Relaxed structures: In0.9375Ga0.0625As/AlSb on In0.875Al0.125As(001)

Each layer is strained to the substrate's lattice, and an alloy is one quasirandom cell.

A superlattice of the two layers (Al24As24GaIn23Sb24), relaxed in r2SCAN:
96
Lattice="8.5334 0 0 0 8.5334 0 0 0 37.12" pbc="T T T"
In 0.002 0.004 0.742
In 4.265 0.004 0.742
In 0.002 4.262 0.742
In 4.265 4.262 0.742
As 2.133 0.013 2.285
As 6.4 0.006 2.271
As 2.133 4.253 2.285
As 6.4 4.261 2.271
In 6.4 2.133 3.818
In 2.133 6.4 3.802
In 6.4 6.4 3.798
In 2.133 2.133 3.851
As 4.269 6.4 5.328
As 8.531 6.4 5.328
As 4.287 2.133 5.377
As 8.513 2.133 5.377
In 4.292 4.29 6.889
In 8.508 4.29 6.889
In 4.292 8.511 6.889
In 8.508 8.511 6.889
As 2.133 -0.001 8.379
As 2.133 4.267 8.379
As 6.4 4.368 8.473
As 6.4 8.432 8.473
In 2.133 2.133 9.903
In 6.4 2.133 9.902
In 2.133 6.4 9.902
Ga 6.4 6.4 9.905
As 4.366 6.4 11.334
As 8.434 6.4 11.334
As -0.001 2.133 11.427
As 4.267 2.133 11.427
In 4.289 4.291 12.918
In 8.512 4.291 12.918
In 4.289 8.509 12.918
In 8.512 8.509 12.918
As 2.133 4.289 14.431
As 2.133 8.511 14.431
As 6.4 4.271 14.478
As 6.4 8.529 14.478
In 2.133 2.133 15.953
In 6.4 2.133 16.001
In 2.133 6.4 15.993
In 6.4 6.4 16.011
As 0.013 2.133 17.539
As 4.254 2.133 17.539
As 0.005 6.4 17.557
As 4.261 6.4 17.557
Al 0.005 0.004 18.854
Al 4.262 0.004 18.854
Al 0.005 4.263 18.854
Al 4.262 4.263 18.854
Sb 2.133 0.001 20.425
Sb 6.4 0.003 20.415
Sb 2.133 4.265 20.425
Sb 6.4 4.264 20.415
Al 2.133 2.133 21.99
Al 6.4 2.133 21.985
Al 2.133 6.4 21.987
Al 6.4 6.4 21.98
Sb 4.268 2.133 23.556
Sb 8.532 2.133 23.556
Sb 4.269 6.4 23.554
Sb 8.531 6.4 23.554
Al -0.001 0 25.123
Al 4.267 0 25.123
Al -0.001 4.267 25.123
Al 4.267 4.267 25.123
Sb 2.133 0 26.692
Sb 6.4 0 26.693
Sb 2.133 4.267 26.692
Sb 6.4 4.267 26.693
Al 2.133 2.133 28.261
Al 6.4 2.133 28.262
Al 2.133 6.4 28.261
Al 6.4 6.4 28.261
Sb 0 2.133 29.83
Sb 4.267 2.133 29.83
Sb 0 6.4 29.83
Sb 4.267 6.4 29.83
Al -0.001 0 31.399
Al 4.267 0 31.399
Al -0.001 4.267 31.399
Al 4.267 4.267 31.399
Sb 2.133 0 32.967
Sb 2.133 4.267 32.967
Sb 6.4 4.268 32.969
Sb 6.4 8.532 32.969
Al 2.133 2.133 34.537
Al 6.4 2.133 34.539
Al 2.133 6.4 34.539
Al 6.4 6.4 34.543
Sb 0.001 2.133 36.084
Sb 4.265 2.133 36.084
Sb 0.003 6.4 36.091
Sb 4.264 6.4 36.091
